Relaxed structures: Pm-3m ErMg(110) on Pnma Co2Si(100)

4 cells of ErMg(110) on 3 of Co2Si(100), with [001] along [010]; the film is strained by −1.2% and −2.4% in the plane and +1.1% along its normal. The learned potential PET-MAD placed the film on the substrate, for up to three pairs of terminations. DFT then relaxed up to 6 Å on each side of the interface, with the rest of the substrate held and the rest of the film rigid, and the same atoms of each slab alone.

The interface (60 Co, 20 Er, 20 Mg and 30 Si atoms), relaxed in r2SCAN+rVV10:
130
Lattice="3.6593 0 0 0 20.9471 0 0 0 38.4" pbc="T T F"
Co 0.913 0.477 7.351
Co 0.913 7.46 7.351
Co 0.913 14.442 7.351
Si 0.916 2.716 7.479
Si 0.916 9.698 7.479
Si 0.916 16.681 7.479
Si 2.743 6.288 7.939
Si 2.743 13.27 7.939
Si 2.743 20.253 7.939
Co 2.746 3.938 8.087
Co 2.746 10.921 8.087
Co 2.746 17.903 8.087
Co 2.744 1.61 8.588
Co 2.744 8.593 8.588
Co 2.744 15.575 8.588
Co 0.914 5.402 8.934
Co 0.914 12.384 8.934
Co 0.914 19.366 8.934
Si 0.915 0.704 9.694
Co 0.914 3.042 9.701
Si 0.915 7.686 9.694
Co 0.914 10.024 9.701
Si 0.915 14.669 9.694
Co 0.914 17.007 9.701
Si 2.745 4.23 10.3
Co 2.743 6.541 10.338
Si 2.745 11.212 10.3
Co 2.743 13.523 10.338
Si 2.745 18.195 10.3
Co 2.743 20.506 10.338
Co 2.745 1.945 11.01
Co 2.745 8.927 11.01
Co 2.745 15.909 11.01
Co 0.915 5.035 11.37
Co 0.915 12.017 11.37
Co 0.915 19 11.37
Co 0.914 0.446 11.989
Co 0.914 7.428 11.989
Co 0.914 14.411 11.989
Si 0.916 2.755 12.139
Si 0.916 9.737 12.139
Si 0.916 16.719 12.139
Si 2.744 6.244 12.62
Si 2.744 13.226 12.62
Si 2.744 20.209 12.62
Co 2.744 3.944 12.748
Co 2.744 10.926 12.748
Co 2.744 17.909 12.748
Co 2.744 1.507 13.393
Co 2.744 8.524 13.37
Co 2.744 15.461 13.38
Co 0.915 5.427 13.779
Co 0.915 12.464 13.786
Co 0.915 19.443 13.758
Co 0.915 3.029 14.412
Si 0.915 7.709 14.388
Co 0.915 10.038 14.403
Co 0.915 16.99 14.369
Si 0.915 0.743 14.589
Si 0.915 14.708 14.587
Si 2.744 11.234 15.036
Si 2.744 18.185 14.972
Si 2.744 4.202 15.083
Co 2.744 6.526 15.116
Co 2.744 13.525 15.233
Co 2.744 20.48 15.2
Co 2.744 15.949 15.749
Co 2.744 1.956 15.796
Co 2.744 8.982 15.759
Co 0.915 18.972 16.078
Co 0.915 5.05 16.211
Co 0.915 12.011 16.178
Co 0.915 7.445 16.583
Co 0.915 0.359 16.841
Co 0.915 14.415 16.854
Si 0.915 9.738 16.956
Si 0.915 2.63 17.244
Si 0.914 16.685 17.184
Co 2.744 17.928 17.304
Si 2.744 6.203 17.442
Co 2.744 3.887 17.549
Co 2.744 10.924 17.557
Si 2.744 13.325 17.622
Si 2.744 20.199 17.589
Co 2.744 8.485 18.099
Co 2.744 15.635 18.1
Co 2.744 1.48 18.163
Co 0.914 18.967 18.413
Co 0.914 12.292 18.514
Co 0.914 7.309 18.849
Er 0.914 4.838 19.331
Er 0.914 0.059 19.802
Er 0.915 9.814 19.834
Er 0.914 14.923 19.759
Mg 2.744 17.812 19.96
Mg 2.744 12.362 20.293
Mg 2.744 2.555 20.378
Mg 2.744 7.263 20.533
Mg 2.744 4.802 22.551
Mg 2.744 15.275 22.647
Mg 2.744 10.002 22.71
Mg 2.744 20.56 22.741
Er 0.914 17.924 22.782
Er 0.914 12.632 22.852
Er 0.914 2.196 22.964
Er 0.914 7.414 22.973
Mg 2.744 2.183 25.505
Er 0.914 4.801 25.505
Mg 2.744 7.42 25.505
Er 0.914 10.038 25.505
Mg 2.744 12.656 25.505
Er 0.914 15.275 25.505
Mg 2.744 17.893 25.505
Er 0.914 20.512 25.505
Mg 2.744 4.802 28.176
Mg 2.744 10.039 28.176
Mg 2.744 15.276 28.176
Mg 2.744 20.513 28.176
Er 0.907 2.181 28.271
Er 0.907 7.418 28.271
Er 0.907 12.655 28.271
Er 0.907 17.892 28.271
Er 0.914 4.791 30.828
Er 0.914 10.028 30.828
Er 0.914 15.265 30.828
Er 0.914 20.502 30.828
Mg 2.743 2.173 30.997
Mg 2.743 7.41 30.997
Mg 2.743 12.647 30.997
Mg 2.743 17.884 30.997

The strained slab of Pm-3m ErMg(110) alone (20 Er and 20 Mg atoms), relaxed in r2SCAN+rVV10:
40
Lattice="3.6593 0 0 0 20.9471 0 0 0 24" pbc="T T F"
Mg 2.743 2.205 6.482
Mg 2.743 7.442 6.482
Mg 2.743 12.679 6.482
Mg 2.743 17.916 6.482
Er 0.913 4.823 6.868
Er 0.913 10.06 6.868
Er 0.913 15.297 6.868
Er 0.913 20.534 6.868
Er 0.913 2.206 9.2
Er 0.913 7.443 9.2
Er 0.913 12.679 9.2
Er 0.913 17.916 9.2
Mg 2.743 4.824 9.435
Mg 2.743 10.061 9.435
Mg 2.743 15.298 9.435
Mg 2.743 20.535 9.435
Mg 2.743 2.207 12.004
Er 0.913 4.826 12.004
Mg 2.743 7.444 12.004
Er 0.913 10.063 12.004
Mg 2.743 12.681 12.004
Er 0.913 15.299 12.004
Mg 2.743 17.918 12.004
Er 0.913 20.536 12.004
Mg 2.743 4.827 14.675
Mg 2.743 10.064 14.675
Mg 2.743 15.301 14.675
Mg 2.743 20.538 14.675
Er 0.906 2.206 14.77
Er 0.906 7.443 14.77
Er 0.906 12.679 14.77
Er 0.906 17.916 14.77
Er 0.913 4.816 17.327
Er 0.913 10.053 17.327
Er 0.913 15.289 17.327
Er 0.913 20.526 17.327
Mg 2.741 2.198 17.496
Mg 2.741 7.435 17.496
Mg 2.741 12.671 17.496
Mg 2.741 17.908 17.496

The interface (60 Co, 20 Er, 20 Mg and 30 Si atoms), relaxed in r2SCAN+rVV10:
130
Lattice="3.6593 0 0 0 20.9471 0 0 0 38.4" pbc="T T F"
Co 0.917 5.004 7.156
Co 0.917 11.986 7.156
Co 0.917 18.969 7.156
Co 0.916 0.459 7.728
Si 0.915 2.738 7.734
Co 0.916 7.441 7.728
Si 0.915 9.72 7.734
Co 0.916 14.423 7.728
Si 0.915 16.703 7.734
Si 2.746 6.22 8.069
Si 2.746 13.203 8.069
Si 2.746 20.185 8.069
Co 2.745 3.953 8.421
Co 2.745 10.935 8.421
Co 2.745 17.918 8.421
Co 2.745 1.607 8.903
Co 2.745 8.589 8.903
Co 2.745 15.571 8.903
Co 0.915 5.461 9.367
Co 0.915 12.443 9.367
Co 0.915 19.425 9.367
Co 0.914 3.062 10.022
Co 0.914 10.045 10.022
Co 0.914 17.027 10.022
Si 0.916 0.756 10.08
Si 0.916 7.739 10.08
Si 0.916 14.721 10.08
Si 2.745 4.227 10.658
Co 2.744 6.537 10.688
Si 2.745 11.209 10.658
Co 2.744 13.519 10.688
Si 2.745 18.192 10.658
Co 2.744 20.502 10.688
Co 2.744 1.944 11.346
Co 2.744 8.927 11.346
Co 2.744 15.909 11.346
Co 0.915 5.034 11.741
Co 0.915 12.016 11.741
Co 0.915 18.999 11.741
Co 0.915 0.453 12.354
Co 0.915 7.435 12.354
Co 0.915 14.417 12.354
Si 0.915 2.753 12.481
Si 0.915 9.735 12.481
Si 0.915 16.718 12.481
Si 2.744 6.244 12.973
Si 2.744 13.226 12.973
Si 2.744 20.209 12.973
Co 2.744 3.958 13.127
Co 2.744 10.932 13.141
Co 2.744 17.907 13.108
Co 2.744 1.55 13.695
Co 2.744 8.503 13.724
Co 2.744 15.486 13.728
Co 0.915 19.375 14.115
Co 0.915 5.455 14.155
Co 0.915 12.447 14.159
Co 0.915 16.999 14.74
Si 0.915 0.743 14.765
Co 0.915 3.046 14.76
Co 0.915 10.039 14.771
Si 0.915 7.727 14.893
Si 0.915 14.726 14.881
Si 2.744 4.216 15.429
Si 2.744 11.219 15.441
Si 2.744 18.155 15.407
Co 2.744 20.481 15.36
Co 2.744 6.523 15.502
Co 2.744 13.531 15.507
Co 2.744 1.945 16.076
Co 2.745 8.944 16.103
Co 2.745 15.959 16.145
Co 0.915 18.98 16.527
Co 0.915 5.031 16.587
Co 0.915 12.066 16.583
Co 0.915 0.388 16.96
Co 0.915 7.384 17.134
Co 0.915 14.421 17.105
Si 0.915 9.734 17.286
Si 0.915 2.573 17.45
Si 2.744 20.107 17.552
Si 0.915 16.668 17.716
Si 2.744 6.108 17.784
Si 2.744 13.173 17.801
Co 2.744 3.794 17.856
Co 2.745 10.867 17.919
Co 2.744 17.897 17.857
Co 2.744 1.257 18.385
Co 2.745 8.439 18.41
Co 2.744 15.433 18.46
Er 0.915 4.379 19.681
Er 0.915 20.155 19.667
Er 0.915 14.536 20.033
Er 0.915 9.396 20.123
Mg 2.744 17.31 20.318
Mg 2.744 11.926 20.359
Mg 2.745 6.889 20.523
Mg 2.745 1.832 20.706
Mg 2.744 4.253 22.688
Mg 2.744 20.019 22.685
Mg 2.744 9.478 22.929
Mg 2.744 14.776 22.892
Er 0.915 12.119 23.027
Er 0.915 6.853 23.125
Er 0.915 17.418 23.092
Er 0.915 1.657 23.2
Mg 2.745 1.653 25.685
Er 0.915 4.272 25.685
Mg 2.745 6.89 25.685
Er 0.915 9.509 25.685
Mg 2.745 12.127 25.685
Er 0.915 14.745 25.685
Mg 2.745 17.364 25.685
Er 0.915 19.982 25.685
Mg 2.745 4.273 28.356
Mg 2.745 9.51 28.356
Mg 2.745 14.747 28.356
Mg 2.745 19.984 28.356
Er 0.908 1.652 28.451
Er 0.908 6.889 28.451
Er 0.908 12.126 28.451
Er 0.908 17.362 28.451
Er 0.915 4.262 31.008
Er 0.915 9.499 31.008
Er 0.915 14.735 31.008
Er 0.915 19.972 31.008
Mg 2.743 1.644 31.177
Mg 2.743 6.881 31.177
Mg 2.743 12.118 31.177
Mg 2.743 17.355 31.177

The interface (60 Co, 20 Er, 20 Mg and 30 Si atoms), relaxed in r2SCAN+rVV10:
130
Lattice="3.6593 0 0 0 20.9471 0 0 0 38.4" pbc="T T F"
Co 2.751 1.783 7.241
Co 2.751 8.765 7.241
Co 2.751 15.748 7.241
Co 0.921 5.115 7.562
Co 0.921 12.098 7.562
Co 0.921 19.08 7.562
Si 0.919 2.857 8.095
Si 0.919 9.839 8.095
Si 0.919 16.822 8.095
Co 0.916 0.518 8.314
Co 0.916 7.501 8.314
Co 0.916 14.483 8.314
Si 2.747 6.232 8.434
Si 2.747 13.214 8.434
Si 2.747 20.197 8.434
Co 2.748 3.977 8.853
Co 2.748 10.959 8.853
Co 2.748 17.942 8.853
Co 2.746 1.551 9.521
Co 2.746 8.533 9.521
Co 2.746 15.515 9.521
Co 0.912 5.492 9.845
Co 0.912 12.474 9.845
Co 0.912 19.456 9.845
Co 0.914 3.064 10.457
Co 0.914 10.046 10.457
Co 0.914 17.029 10.457
Si 0.916 0.76 10.659
Si 0.916 7.742 10.659
Si 0.916 14.725 10.659
Si 2.745 4.223 11.118
Si 2.745 11.206 11.118
Si 2.745 18.188 11.118
Co 2.743 6.527 11.223
Co 2.743 13.51 11.223
Co 2.743 20.492 11.223
Co 2.744 1.975 11.881
Co 2.744 8.957 11.881
Co 2.744 15.94 11.881
Co 0.913 5.023 12.238
Co 0.913 12.005 12.238
Co 0.913 18.988 12.238
Co 0.915 0.453 12.879
Co 0.915 7.435 12.879
Co 0.915 14.417 12.879
Si 0.915 2.753 13.006
Si 0.915 9.735 13.006
Si 0.915 16.718 13.006
Si 2.746 6.254 13.495
Si 2.733 13.234 13.469
Si 2.752 20.199 13.472
Co 2.752 3.955 13.623
Co 2.735 10.924 13.608
Co 2.747 17.904 13.65
Co 2.77 1.531 14.248
Co 2.731 8.492 14.272
Co 2.726 15.501 14.281
Co 0.889 12.437 14.603
Co 0.935 19.4 14.626
Co 0.917 5.488 14.663
Co 0.968 3.067 15.279
Co 0.867 10.027 15.279
Co 0.913 17.014 15.326
Si 0.957 0.748 15.354
Si 0.879 14.742 15.448
Si 0.895 7.742 15.492
Si 2.786 4.267 15.877
Si 2.692 11.202 15.856
Co 2.704 13.527 15.897
Co 2.788 20.488 15.914
Si 2.764 18.156 15.958
Co 2.739 6.564 16.052
Co 2.854 1.94 16.638
Co 2.668 8.936 16.698
Co 2.69 15.922 16.766
Co 0.845 12.065 16.973
Co 0.982 5.096 17.078
Co 0.951 18.989 17.065
Co 1.06 0.414 17.62
Si 1.055 2.768 17.669
Si 0.809 9.781 17.709
Co 0.833 14.345 17.742
Co 0.834 7.433 17.827
Si 0.839 16.734 17.881
Si 2.665 13.069 18.058
Si 2.902 20.105 18.089
Co 2.891 3.892 18.267
Si 2.678 6.186 18.322
Co 2.643 10.902 18.267
Co 2.687 17.882 18.56
Mg 3.059 1.527 19.406
Er 2.467 8.976 19.845
Er 2.481 15.157 19.765
Mg 0.731 12.043 19.939
Er 1.269 20.055 20.214
Er 1.491 4.005 20.265
Mg 0.478 6.707 20.504
Mg 0.448 17.409 20.613
Mg 0.486 14.589 22.637
Er 2.182 1.458 22.83
Mg 0.471 9.325 22.753
Er 2.34 11.961 22.859
Mg 0.277 4.129 23.054
Er 2.233 6.741 23.052
Er 2.245 17.171 23.069
Mg 0.282 19.741 23.067
Mg 0.372 1.502 25.621
Er 2.202 4.121 25.621
Mg 0.372 6.739 25.621
Er 2.202 9.357 25.621
Mg 0.372 11.976 25.621
Er 2.202 14.594 25.621
Mg 0.372 17.213 25.621
Er 2.202 19.831 25.621
Mg 0.373 4.122 28.292
Mg 0.373 9.359 28.292
Mg 0.373 14.596 28.292
Mg 0.373 19.832 28.292
Er 2.195 1.501 28.387
Er 2.195 6.737 28.387
Er 2.195 11.974 28.387
Er 2.195 17.211 28.387
Er 2.202 4.111 30.945
Er 2.202 9.347 30.945
Er 2.202 14.584 30.945
Er 2.202 19.821 30.945
Mg 0.371 1.493 31.113
Mg 0.371 6.73 31.113
Mg 0.371 11.966 31.113
Mg 0.371 17.203 31.113
